Relaxed structures from a DFT study of a Si vacancy near the interface of HfO2/SiO2 on Si0.75Ge0.25(001) strained to Si

They can include metastable forms and reference structures, such as a clean host or a free molecule. Learned potentials proposed many of the starting structures, and made any amorphous part.

A periodic cell (Ge22H4Hf33O130Si99, charge +1, net moment 1 μB), relaxed in r2SCAN:
288
Lattice="10.8885 0 0 0 10.8885 0 1.0626 -0.3853 38.1647" pbc="T T T"
O 2.82 2.754 0.114
Si 4.029 3.849 0.218
O 8.288 8.123 0.159
Si 9.456 9.256 0.193
Si 1.567 1.738 0.319
Si 1.978 7.04 0.276
Si 4.05 9.381 0.286
Si 7.181 6.963 0.389
Si 7.48 1.784 0.472
Si 9.119 3.555 0.481
Si 0.221 8.118 1.501
Ge 2.796 0.041 1.557
Si 8.486 0.035 1.64
Si 5.656 2.755 1.613
Si 3.04 5.49 1.644
Ge 5.562 8.16 1.643
Ge 8.27 5.363 1.742
Ge 10.922 2.733 1.778
Si 4.269 1.361 2.935
Si 9.776 6.767 2.948
Ge 1.527 4.193 2.994
Si 1.486 9.501 2.977
Ge 6.992 9.596 2.969
Si 6.882 4.069 3.148
Si 4.301 6.787 3.118
Si 9.729 1.274 3.187
Si 5.579 0.022 4.387
Ge 2.902 2.715 4.372
Si 0.155 5.482 4.444
Ge 8.371 8.131 4.359
Si 2.874 8.179 4.387
Si 8.306 2.691 4.455
Si 5.61 5.449 4.533
Si 0.221 10.818 4.485
Si 1.559 1.343 5.81
Si 6.933 1.338 5.777
Si 4.218 4.08 5.804
Si 9.696 4.075 5.797
Si 1.516 6.828 5.76
Si 7.005 6.809 5.835
Si 4.247 9.534 5.776
Si 9.707 9.483 5.783
Si 2.925 0.016 7.193
Ge 8.314 -0.047 7.158
Ge 5.557 2.681 7.185
Si 11.069 2.705 7.17
Ge 2.84 5.45 7.182
Si 8.37 5.452 7.198
Ge 11.031 8.123 7.208
Si 5.615 8.181 7.175
Si 9.722 1.314 8.51
Ge 6.956 4.09 8.55
Si 4.245 6.818 8.526
Si 4.232 1.334 8.638
Si 1.492 4.069 8.585
Si 9.685 6.774 8.638
Ge 1.531 9.547 8.579
Si 6.961 9.5 8.596
Ge 8.342 2.631 9.913
Si 5.547 5.462 9.905
Si 5.639 -0.014 9.985
Si 10.999 -0.022 9.966
Si 2.868 2.746 9.968
Si 11.05 5.415 10.001
Ge 2.914 8.15 10.001
Si 8.323 8.159 9.994
Si 1.463 1.375 11.252
Si 9.64 4.03 11.281
Si 4.259 4.115 11.345
Si 6.906 6.771 11.263
Si 6.996 1.319 11.395
Si 1.523 6.775 11.382
Si 4.33 9.515 11.357
Si 9.647 9.54 11.415
Ge 2.945 0.104 12.591
Ge 8.037 5.177 12.607
Ge 10.914 2.625 12.696
Si 5.808 2.896 12.658
Si 10.991 8.102 12.72
Si 2.947 5.491 12.766
Ge 5.659 8.102 12.796
Si 8.304 0.001 12.891
Ge 1.48 4.065 13.942
Si 1.565 9.547 13.929
Si 9.527 6.68 13.99
Si 4.379 1.438 14.078
Si 9.511 1.449 14.326
Si 4.366 6.702 14.267
Ge 7.002 9.475 14.361
Si 2.646 2.517 15.249
Si 10.794 5.214 15.257
Si 0.473 0.2 15.371
O 7.042 4.167 15.412
Si 3.26 8.683 15.368
Si 5.027 10.421 15.384
Si 6.058 5.497 15.641
Si 8.232 7.779 15.643
O 1.603 1.339 15.696
Si 8.362 3.199 15.811
O 9.704 4.152 15.915
O 7.045 6.728 16.008
H 0.66 5.955 16.291
O 3.058 3.31 16.599
H 5.279 -0.082 16.804
O 2.49 8.625 16.842
O 11.215 10.265 16.783
O 5.156 5.261 16.958
O 8.966 8.063 17.083
Si 1.302 9.339 17.721
Si 7.886 2.732 18.118
Si 2.572 3.357 18.146
O 1.056 3.965 18.226
O 10.014 5.891 18.184
O 6.408 3.402 18.316
Si 5.289 4.569 18.405
Si 9.802 7.486 18.368
O 11.247 8.212 18.39
O 2.661 1.855 18.701
O 9.255 3.433 18.713
Si 10.513 4.486 18.845
O 7.645 1.328 18.885
O 3.777 4.185 18.872
O 2.006 10.213 18.879
O 5.931 5.574 19.493
Si 2.075 0.73 19.688
O 9.007 7.757 19.778
O 0.566 1.24 20.025
O 6.693 10.049 20.07
Si 7.561 0.531 20.306
O 10.768 4.754 20.402
O 9.133 0.238 20.637
O 2.947 0.587 21.029
Si 6.409 5.183 20.998
Si 10.405 1.025 21.212
O 7.856 4.529 21.242
Si 9.216 8.002 21.377
Hf 6.029 8.799 21.427
O 7.029 1.262 21.648
O 5.31 4.143 21.619
O 6.411 6.663 21.681
O 10.401 8.951 21.722
O 3.291 5.759 21.815
O 10.068 2.422 22.04
Hf 9.738 4.466 22.003
O 4.185 8.233 22.04
O 9.336 6.591 22.227
O 7.878 8.591 22.196
O 2.852 3.153 22.322
O 1.583 7.698 22.292
Si 3.905 4.362 22.355
O 11.076 0.282 22.489
Si 3.046 7.186 22.52
O 5.44 10.276 22.677
Hf 3.145 1.044 22.943
O 11.313 4.832 23.304
Hf 0.722 9.23 23.267
O 2.611 9.956 23.427
Hf 7.606 6.653 23.495
Hf 6.599 0.887 23.584
O 4.913 1.961 23.691
O 1.597 1.825 23.894
O 3.859 4.595 24.012
O 6.493 5.019 23.973
Hf 10.451 1.54 24.109
O 8.419 1.992 24.094
O 8.883 4.874 24.1
O 3.375 7.205 24.193
O 5.908 7.626 24.209
Hf 1.859 3.839 24.332
Hf 4.477 9.204 24.25
O 11.489 7.83 24.804
Hf 10.451 6.04 24.893
O 8.76 7.464 24.944
O 10.652 10.602 24.877
O 6.245 10.189 24.984
Hf 5.06 5.932 25.136
O 3.726 0.356 25.185
Hf 7.519 3.609 25.156
O 11.004 3.083 25.407
O 6.599 1.691 25.642
O 1.399 5.487 25.628
Hf 4.562 2.207 25.841
O 2.733 3.012 26.05
O 5.606 4.019 26.083
Hf 2.183 7.328 26.154
O 3.738 8.791 26.155
O 6.718 6.28 26.477
O 3.782 6.035 26.659
O 8.621 9.768 26.656
O 9.802 5.995 26.763
Hf 6.843 -0.231 26.855
Hf 8.314 7.593 26.934
Hf 10.539 10.418 26.929
O 1.466 0.779 26.992
O 1.3 9.123 27.01
Hf 3.038 10.486 27.035
O 8.009 3.758 27.05
O 9.931 1.45 27.166
Hf 0.949 2.718 27.3
O 4.707 0.907 27.478
O 6.497 8.844 27.685
Hf 6.522 4.92 28.039
O 1.963 6.91 28.217
O 9.989 7.948 28.167
O 7.268 1.137 28.306
O 10.396 3.909 28.351
Hf 8.883 2.489 28.513
O 2.245 3.797 28.465
O 4.911 3.683 28.61
Hf 3.396 5.474 28.638
O 8.037 6.171 28.702
Hf 9.967 5.852 28.895
O 5.236 6.402 28.993
O 2.79 9.724 29
O 10.635 10.335 29.015
Hf 0.851 8.511 29.117
Hf 5.603 1.877 29.335
O 0.927 1.868 29.493
O 7.304 3.458 29.545
Hf 5.768 8.347 29.516
O 5.412 10.5 29.807
O 3.73 1.511 30.033
Hf 2.361 2.972 30.339
O 11.078 6.938 30.262
O 9.275 1.868 30.414
O 2.907 5.119 30.526
O 7.383 8.215 30.498
Hf 10.903 0.488 30.722
Hf 3.607 10.368 30.658
O 9.539 4.656 30.89
O 4.412 8.478 31.034
O 0.935 9.361 31.028
O 5.857 2.491 31.384
Hf 7.931 3.232 31.529
O 1.951 0.857 31.746
O 1.06 3.688 31.801
Si 10.579 4.5 32.105
Si 7.71 8.404 32.068
O 3.508 3.381 32.21
O 7.073 4.915 32.217
O 9.17 7.843 32.341
Hf 11.162 7.867 32.272
O 9.886 0.082 32.42
O 2.391 7.213 32.404
O 7.459 9.95 32.452
Hf 2.515 5.183 32.591
Si 4.834 2.597 32.653
O 7.816 1.705 32.785
O 11.231 5.813 32.771
O 6.503 7.584 32.886
O 3.212 9.835 32.851
O 4.258 1.12 33.044
Si 8.412 0.238 33.058
Si 2.747 0.473 33.133
O 4.721 5.94 33.078
Hf 4.054 7.951 33.091
O 9.763 3.58 33.21
Si 6.37 5.933 33.218
O 5.431 3.315 33.997
O 11.191 8.707 34.082
O 1.917 0.775 34.453
O 2.433 5.175 34.562
O 7.173 5.832 34.642
O 8.264 0.048 34.687
Si 9.971 3.423 34.863
O 3.418 7.592 34.964
O 11.497 2.879 35.222
O 8.787 2.49 35.421
O 9.624 4.896 35.423
O 9.251 7.452 35.403
O 3.478 2.527 35.497
Si 5.104 2.781 35.513
Si 10.753 8.117 35.504
Si 1.943 1.952 35.571
Si 8.475 6.044 35.594
Si 2.438 6.43 35.572
Si 7.799 1.222 35.688
O 6.186 1.553 35.656
O 11.822 6.965 35.885
O 5.429 3.763 36.788
O 10.793 9.185 36.772
O 1.837 1.258 37.041
O 2.841 5.844 37.051
O 7.852 5.966 37.103
O 8.103 0.747 37.202
H 10.7 3.626 37.345
H 5.769 9.576 37.252
O 3.998 7.899 37.988

A periodic cell (Ge22H4Hf33O130Si99, charge +1, net moment 1 μB), relaxed in r2SCAN:
288
Lattice="10.8885 0 0 0 10.8885 0 1.0626 -0.3853 38.1647" pbc="T T T"
O 2.89 2.685 0.129
Si 4.084 3.796 0.239
O 8.361 8.057 0.189
Si 9.512 9.207 0.221
Si 1.623 1.686 0.33
Si 2.035 6.995 0.29
Si 4.12 9.328 0.329
Si 7.238 6.913 0.417
Si 7.53 1.735 0.492
Si 9.178 3.501 0.515
Si 0.286 8.068 1.538
Ge 2.855 -0.013 1.593
Si 8.54 -0.017 1.668
Si 5.715 2.702 1.652
Si 3.093 5.435 1.664
Ge 5.63 8.105 1.689
Ge 0.1 2.675 1.803
Ge 8.33 5.31 1.777
Si 4.336 1.295 2.98
Ge 1.599 4.124 3.029
Si 9.849 6.704 2.993
Si 1.559 9.439 3.023
Ge 7.066 9.533 3.015
Si 4.367 6.72 3.149
Si 9.805 1.211 3.214
Si 6.956 4.006 3.192
Ge 2.972 2.65 4.423
Si 2.953 8.111 4.436
Ge 8.445 8.07 4.412
Si 5.654 10.841 4.44
Si 8.397 2.627 4.496
Si 0.234 5.406 4.491
Si 0.292 10.758 4.53
Si 5.682 5.388 4.573
Si 7.039 1.259 5.814
Si 4.303 4.011 5.849
Si 1.61 6.741 5.808
Si 9.786 9.42 5.838
Si 4.335 9.451 5.842
Si 1.63 1.274 5.87
Si 9.784 4.003 5.867
Si 7.08 6.739 5.891
Si 3.015 -0.05 7.245
Ge 5.683 2.624 7.202
Ge 0.219 8.03 7.236
Ge 8.396 10.766 7.238
Si 0.259 2.624 7.263
Ge 2.939 5.37 7.252
Si 8.452 5.391 7.264
Si 5.703 8.094 7.267
Si 9.782 1.241 8.62
Si 4.382 1.276 8.642
Ge 7.054 4.013 8.622
Si 4.362 6.697 8.633
Ge 1.618 9.438 8.592
Si 1.593 3.995 8.667
Si 9.763 6.72 8.707
Si 7.059 9.41 8.697
Si 5.744 -0.059 10.048
Ge 8.403 2.582 10.047
Si 3.074 2.693 9.984
Ge 2.998 8.06 10.039
Si 11.081 10.723 9.995
Si 5.687 5.346 10.054
Si 11.109 5.341 10.063
Si 8.41 8.069 10.133
Si 1.706 1.197 11.096
Si 9.723 3.985 11.406
Si 1.583 6.708 11.418
Si 4.424 9.437 11.361
Si 7.051 1.261 11.536
Si 4.408 4.003 11.521
Si 7.038 6.635 11.458
Si 9.75 9.46 11.556
Ge 0.366 2.499 12.439
Ge 2.982 -0.066 12.612
Si 3.028 5.46 12.78
Ge 5.751 8.1 12.827
Si 11.088 7.973 12.862
Si 8.436 0.027 13.005
Si 5.733 2.587 13.006
Ge 8.231 5.134 12.967
Ge 1.678 3.904 13.877
Si 1.601 9.494 13.99
Si 4.317 1.148 14.186
Si 9.958 1.524 14.159
Si 9.73 6.517 14.219
Si 4.257 6.858 14.245
Ge 7.11 9.428 14.42
O 9.629 3.055 14.799
Si 6.881 3.744 14.807
Si 10.587 4.439 14.997
Si 2.726 2.409 15.334
Si 0.569 0.172 15.417
Si 3.249 8.692 15.462
Si 5.111 10.265 15.522
Si 5.776 5.709 15.621
Si 8.275 7.687 15.688
O 1.665 1.295 15.884
O 7.045 6.666 16.019
O 7.364 2.836 16.154
H 10.83 4.493 16.421
O 3.079 3.321 16.631
O 11.187 10.211 16.789
H 5.351 -0.172 16.922
O 2.466 8.584 16.926
O 4.938 5.553 17.006
O 8.911 8.107 17.133
Si 7.57 2.869 17.82
Si 1.275 9.334 17.772
O 9.052 3.518 18.137
O 10.041 5.935 18.057
Si 2.508 3.384 18.158
O 0.961 3.89 18.217
O 6.228 3.645 18.282
Si 5.101 4.789 18.414
Si 9.776 7.497 18.373
O 11.206 8.242 18.47
Si 10.345 4.437 18.621
O 7.435 1.501 18.707
O 2.678 1.902 18.75
O 3.615 4.332 18.89
O 1.971 10.26 18.891
O 5.757 5.758 19.526
Si 2.044 0.776 19.704
O 8.942 7.7 19.768
O 11.431 1.303 20.036
O 6.619 10.168 19.979
Si 7.446 0.693 20.152
O 10.425 4.58 20.213
O 9.039 0.429 20.431
O 2.907 0.61 21.046
Si 6.302 5.283 20.986
Si 10.304 1.102 21.155
O 7.745 4.616 21.206
Si 9.157 8.034 21.348
Hf 5.984 8.898 21.346
O 6.946 1.363 21.551
O 5.23 4.21 21.593
O 10.35 8.991 21.636
O 6.338 6.75 21.698
O 3.223 5.825 21.784
O 9.977 2.477 22.022
Hf 9.625 4.507 21.951
O 4.154 8.302 22.03
O 7.82 8.666 22.131
O 9.282 6.643 22.229
O 1.541 7.774 22.236
O 2.782 3.213 22.305
Si 3.83 4.428 22.334
O 10.887 0.31 22.45
Si 2.998 7.256 22.486
O 5.403 10.338 22.622
Hf 3.089 1.097 22.946
O 11.232 4.872 23.233
Hf 0.651 9.286 23.214
O 2.536 10.012 23.404
Hf 6.543 0.967 23.509
Hf 7.528 6.704 23.481
O 4.86 2.028 23.662
O 1.5 1.861 23.825
O 8.34 2.051 24.049
O 3.784 4.661 23.987
O 6.42 5.068 23.951
Hf 10.366 1.583 24.075
O 8.805 4.919 24.077
O 3.316 7.264 24.158
O 5.853 7.676 24.232
Hf 4.435 9.253 24.206
Hf 1.779 3.884 24.281
O 11.426 7.883 24.747
Hf 10.384 6.09 24.837
O 10.604 -0.237 24.854
O 8.7 7.516 24.918
O 6.197 10.258 24.926
O 3.672 0.41 25.146
Hf 7.449 3.662 25.142
Hf 4.995 5.978 25.123
O 10.945 3.13 25.374
O 6.54 1.743 25.608
O 1.337 5.54 25.561
Hf 4.51 2.25 25.822
O 2.669 3.05 25.993
O 5.54 4.067 26.068
Hf 2.119 7.376 26.108
O 3.684 8.839 26.109
O 6.677 6.306 26.462
O 3.711 6.085 26.634
O 8.576 9.81 26.627
O 9.759 6.042 26.724
Hf 6.795 -0.189 26.806
Hf 8.267 7.63 26.909
Hf 10.495 10.458 26.901
O 1.426 0.819 26.972
O 7.955 3.79 27.034
O 1.251 9.159 26.979
Hf 2.995 10.521 27.008
O 9.893 1.491 27.141
Hf 0.906 2.758 27.262
O 4.661 0.936 27.448
O 6.454 8.887 27.655
Hf 6.48 4.953 28.034
O 9.94 7.985 28.147
O 1.893 6.937 28.179
O 7.226 1.172 28.268
O 10.355 3.945 28.323
O 2.213 3.831 28.429
Hf 8.843 2.522 28.492
O 4.876 3.707 28.605
Hf 3.341 5.521 28.611
O 8.002 6.198 28.689
Hf 9.935 5.89 28.863
O 5.189 6.44 28.963
O 2.758 9.747 28.969
O 10.605 10.369 28.994
Hf 11.697 8.544 29.093
Hf 5.573 1.9 29.323
O 0.903 1.907 29.484
O 7.275 3.488 29.537
Hf 5.743 8.385 29.498
O 5.377 10.525 29.788
O 3.701 1.531 30.016
O 11.038 6.971 30.242
Hf 2.346 3.007 30.31
O 9.243 1.882 30.388
O 2.869 5.154 30.501
O 7.354 8.245 30.489
Hf 3.566 10.384 30.639
Hf 10.883 0.519 30.702
O 9.528 4.658 30.896
O 4.39 8.502 31.018
O 0.925 9.384 31.007
O 5.85 2.494 31.377
Hf 7.918 3.248 31.519
O 1.934 0.871 31.739
O 1.062 3.704 31.795
Si 10.576 4.509 32.106
Si 7.697 8.432 32.057
O 3.52 3.417 32.18
O 7.071 4.927 32.229
O 9.162 7.878 32.325
Hf 11.153 7.888 32.26
O 9.88 0.102 32.403
O 2.386 7.232 32.398
O 7.449 9.978 32.444
Si 4.827 2.615 32.647
Hf 2.512 5.202 32.58
O 7.822 1.73 32.789
O 11.227 5.834 32.753
O 3.2 9.853 32.841
O 6.504 7.604 32.887
O 4.238 1.145 33.037
Si 8.411 0.259 33.053
Si 2.733 0.489 33.124
O 4.724 5.962 33.076
Hf 4.048 7.971 33.084
O 9.79 3.585 33.227
Si 6.374 5.955 33.227
O 5.429 3.315 34.001
O 11.189 8.699 34.088
O 1.919 0.784 34.456
O 2.443 5.18 34.552
O 8.284 0.055 34.681
O 7.18 5.851 34.653
Si 9.995 3.424 34.877
O 3.423 7.6 34.961
O 11.52 2.881 35.253
O 8.816 2.486 35.438
O 9.636 4.896 35.436
O 9.262 7.449 35.424
O 3.499 2.522 35.515
Si 5.126 2.772 35.52
Si 10.768 8.105 35.515
Si 1.964 1.946 35.59
Si 8.485 6.041 35.61
Si 2.455 6.428 35.573
Si 7.827 1.218 35.699
O 6.214 1.548 35.655
O 11.837 6.95 35.887
O 5.463 3.735 36.809
O 10.826 9.157 36.799
O 2.871 5.836 37.048
O 1.88 1.232 37.055
O 7.878 5.945 37.125
O 8.134 0.732 37.211
H 5.847 9.526 37.301
H 10.75 3.578 37.377
O 4.076 7.842 38.019

A periodic cell (Ge22H4Hf33O130Si99, charge -1, net moment 1 μB), relaxed in r2SCAN:
288
Lattice="10.8885 0 0 0 10.8885 0 1.0626 -0.3853 38.1647" pbc="T T T"
O 2.785 2.771 0.063
O 8.249 8.143 0.102
Si 4 3.856 0.229
Si 9.427 9.266 0.202
Si 1.545 1.746 0.328
Si 1.943 7.052 0.299
Si 4.003 9.39 0.279
Si 7.151 6.982 0.391
Si 7.45 1.793 0.491
Si 9.081 3.564 0.484
Ge 2.764 0.053 1.544
Si 0.18 8.124 1.5
Si 8.454 0.041 1.639
Si 5.616 2.759 1.606
Si 3.01 5.499 1.64
Ge 5.523 8.175 1.617
Ge 8.236 5.385 1.724
Ge 10.894 2.747 1.759
Si 4.225 1.373 2.94
Ge 1.488 4.208 2.996
Si 9.733 6.782 2.959
Si 1.447 9.518 2.968
Ge 6.948 9.606 2.967
Si 6.845 4.088 3.127
Si 4.266 6.808 3.106
Si 9.696 1.294 3.176
Ge 8.321 8.145 4.345
Si 5.536 0.035 4.371
Ge 2.857 2.73 4.356
Si 8.265 2.71 4.43
Si 11.009 5.499 4.433
Si 2.833 8.195 4.368
Si 5.572 5.467 4.505
Si 0.18 10.836 4.468
Si 1.508 1.363 5.8
Si 6.886 1.365 5.757
Si 4.176 4.107 5.778
Si 9.649 4.094 5.784
Si 6.954 6.819 5.823
Si 1.474 6.854 5.752
Si 4.2 9.549 5.767
Si 9.653 9.512 5.765
Ge 8.264 -0.014 7.129
Ge 5.514 2.718 7.147
Ge 2.805 5.472 7.148
Si 2.875 0.038 7.17
Si 11.011 2.72 7.155
Si 8.314 5.464 7.179
Ge 10.972 8.147 7.173
Si 5.565 8.19 7.157
Si 9.653 1.344 8.513
Si 1.444 4.1 8.546
Si 4.206 6.82 8.521
Ge 1.464 9.574 8.55
Si 4.182 1.38 8.594
Ge 6.913 4.096 8.552
Si 9.617 6.808 8.606
Si 6.911 9.528 8.56
Si 5.6 0.042 9.915
Si 10.932 -0.003 9.944
Ge 8.283 2.646 9.941
Si 2.82 2.787 9.926
Si 10.976 5.433 9.935
Si 5.516 5.471 9.903
Ge 2.845 8.166 9.945
Si 8.251 8.188 9.967
Si 1.398 1.416 11.201
Si 4.241 9.599 11.24
Si 4.232 4.101 11.329
Si 9.564 4.119 11.268
Si 1.414 6.813 11.312
Si 6.884 6.783 11.263
Si 6.897 1.33 11.417
Si 9.579 9.557 11.408
Ge 2.861 0.128 12.522
Ge 10.863 2.688 12.628
Si 2.84 5.51 12.629
Ge 5.545 8.196 12.641
Si 5.735 2.885 12.724
Ge 7.97 5.191 12.666
Si 10.924 8.124 12.72
Si 8.213 -0.022 12.909
Ge 1.484 4.07 13.893
Si 1.499 9.595 13.863
Si 4.312 1.382 13.993
Si 9.496 6.662 13.966
Si 4.167 6.86 14.045
Si 9.497 1.47 14.258
Ge 6.896 9.355 14.362
O 5.309 5.798 14.624
Si 2.645 2.501 15.178
Si 10.853 5.244 15.224
Si 0.435 0.262 15.305
Si 3.154 8.732 15.324
Si 4.951 10.399 15.347
O 7.299 4.192 15.539
Si 8.038 7.506 15.613
O 1.552 1.395 15.713
Si 6.516 5.635 15.701
Si 8.571 3.164 15.83
O 9.912 4.109 16.008
H 0.719 6.027 16.236
O 3.136 3.296 16.522
O 11.112 10.333 16.727
H 5.184 -0.067 16.763
O 2.363 8.652 16.807
O 5.663 5.579 17.094
O 8.705 7.794 17.142
Si 1.186 9.398 17.653
Si 8.053 2.71 18.118
Si 2.73 3.386 18.076
O 6.607 3.454 18.345
O 1.225 4.01 18.264
O 10.111 5.862 18.251
O 11.081 8.307 18.33
Si 5.522 4.652 18.387
Si 9.724 7.428 18.354
O 2.792 1.907 18.721
O 3.978 4.238 18.707
O 9.418 3.377 18.786
O 1.916 10.275 18.818
O 7.735 1.323 18.916
Si 10.656 4.461 18.862
Si 2.12 0.771 19.636
O 6.033 5.572 19.613
O 8.998 7.684 19.827
O 0.643 1.343 20.04
O 6.802 10.024 20.104
Si 7.656 0.52 20.318
O 10.885 4.726 20.44
O 9.229 0.239 20.67
O 2.983 0.56 20.991
Si 6.48 5.134 21.09
Si 10.5 1.041 21.219
O 7.928 4.488 21.341
Si 9.264 7.96 21.403
Hf 6.112 8.754 21.425
O 7.107 1.238 21.667
O 5.373 4.086 21.684
O 10.443 8.925 21.742
O 3.361 5.727 21.84
O 6.469 6.616 21.78
Hf 9.832 4.458 22.011
O 10.143 2.406 22.097
O 4.263 8.199 22.069
O 7.934 8.551 22.242
O 2.886 3.131 22.327
O 9.409 6.567 22.284
O 1.656 7.678 22.289
Si 3.955 4.323 22.382
O 11.196 0.272 22.475
Si 3.114 7.157 22.534
O 5.53 10.223 22.68
Hf 3.167 1.016 22.902
O 11.377 4.825 23.343
Hf 0.785 9.206 23.261
O 2.681 9.932 23.422
Hf 7.667 6.62 23.545
Hf 6.651 0.859 23.582
O 4.942 1.902 23.676
O 1.661 1.803 23.925
O 3.908 4.546 24.042
O 6.546 4.98 24.011
Hf 10.51 1.516 24.114
O 8.475 1.956 24.124
O 8.941 4.856 24.157
O 3.43 7.169 24.209
O 5.964 7.594 24.27
Hf 4.542 9.175 24.257
Hf 1.906 3.813 24.364
O 11.557 7.809 24.806
Hf 10.504 6.027 24.921
O 10.699 10.569 24.872
O 8.821 7.458 24.983
O 6.29 10.168 24.996
O 3.768 0.323 25.21
Hf 7.575 3.578 25.179
Hf 5.108 5.899 25.163
O 11.05 3.051 25.424
O 6.633 1.669 25.642
O 1.446 5.462 25.666
Hf 4.597 2.176 25.826
O 2.777 2.989 26.082
O 5.651 3.987 26.116
Hf 2.236 7.309 26.172
O 3.782 8.769 26.166
O 6.766 6.256 26.5
O 3.829 6.013 26.681
O 8.66 9.755 26.675
O 9.853 5.981 26.793
Hf 6.884 -0.243 26.865
Hf 10.583 10.398 26.934
O 1.503 0.755 26.998
Hf 8.355 7.577 26.963
O 1.342 9.102 27.021
Hf 3.081 10.467 27.044
O 8.053 3.74 27.073
O 9.966 1.428 27.178
Hf 0.99 2.694 27.324
O 4.744 0.903 27.487
O 6.526 8.836 27.697
Hf 6.562 4.899 28.061
O 2.018 6.905 28.234
O 10.024 7.938 28.189
O 7.301 1.124 28.318
O 10.434 3.887 28.365
Hf 8.923 2.467 28.529
O 2.275 3.787 28.482
O 4.942 3.688 28.646
Hf 3.44 5.455 28.662
O 8.076 6.154 28.723
Hf 10.005 5.829 28.918
O 5.277 6.394 29.01
O 2.826 9.716 29.017
O 10.674 10.321 29.018
Hf 0.889 8.494 29.133
Hf 5.632 1.867 29.347
O 0.958 1.851 29.493
Hf 5.788 8.342 29.526
O 7.339 3.438 29.555
O 5.447 10.502 29.824
O 3.755 1.506 30.033
O 11.123 6.915 30.268
O 9.313 1.856 30.426
Hf 2.383 2.961 30.355
O 2.932 5.105 30.54
O 7.407 8.209 30.496
Hf 10.931 0.471 30.734
Hf 3.64 10.367 30.676
O 9.565 4.65 30.886
O 4.435 8.475 31.04
O 0.949 9.346 31.04
O 5.873 2.488 31.389
Hf 7.955 3.222 31.546
O 1.973 0.845 31.743
O 1.073 3.673 31.807
Si 10.595 4.489 32.111
Si 7.731 8.383 32.07
O 3.519 3.364 32.218
O 7.081 4.906 32.202
O 9.19 7.812 32.325
Hf 11.183 7.855 32.295
O 9.903 0.067 32.422
O 2.408 7.201 32.408
O 7.486 9.926 32.458
Hf 2.533 5.17 32.613
Si 4.851 2.585 32.661
O 7.827 1.678 32.767
O 11.25 5.799 32.778
O 6.517 7.566 32.877
O 3.223 9.823 32.853
O 4.277 1.098 33.023
Si 8.43 0.221 33.069
Si 2.761 0.462 33.139
O 4.731 5.928 33.073
Hf 4.066 7.939 33.11
O 9.756 3.574 33.199
Si 6.381 5.917 33.216
O 5.442 3.308 33.998
O 11.183 8.718 34.079
O 1.918 0.768 34.443
O 2.45 5.174 34.57
O 7.181 5.815 34.63
O 8.268 0.044 34.69
Si 9.967 3.418 34.868
O 3.423 7.582 34.962
O 11.497 2.872 35.189
O 8.771 2.488 35.39
O 9.626 4.898 35.402
O 9.247 7.449 35.37
O 3.476 2.518 35.457
Si 5.102 2.778 35.525
Si 10.742 8.125 35.51
O 6.18 1.541 35.637
Si 1.941 1.945 35.573
Si 8.475 6.043 35.601
Si 2.435 6.427 35.592
Si 7.793 1.217 35.698
O 11.814 6.962 35.844
O 5.42 3.763 36.782
O 10.787 9.187 36.765
O 1.825 1.253 37.026
O 2.815 5.846 37.061
O 7.84 5.97 37.089
O 8.1 0.753 37.2
H 5.71 9.578 37.23
H 10.635 3.596 37.321
O 3.944 7.912 37.964
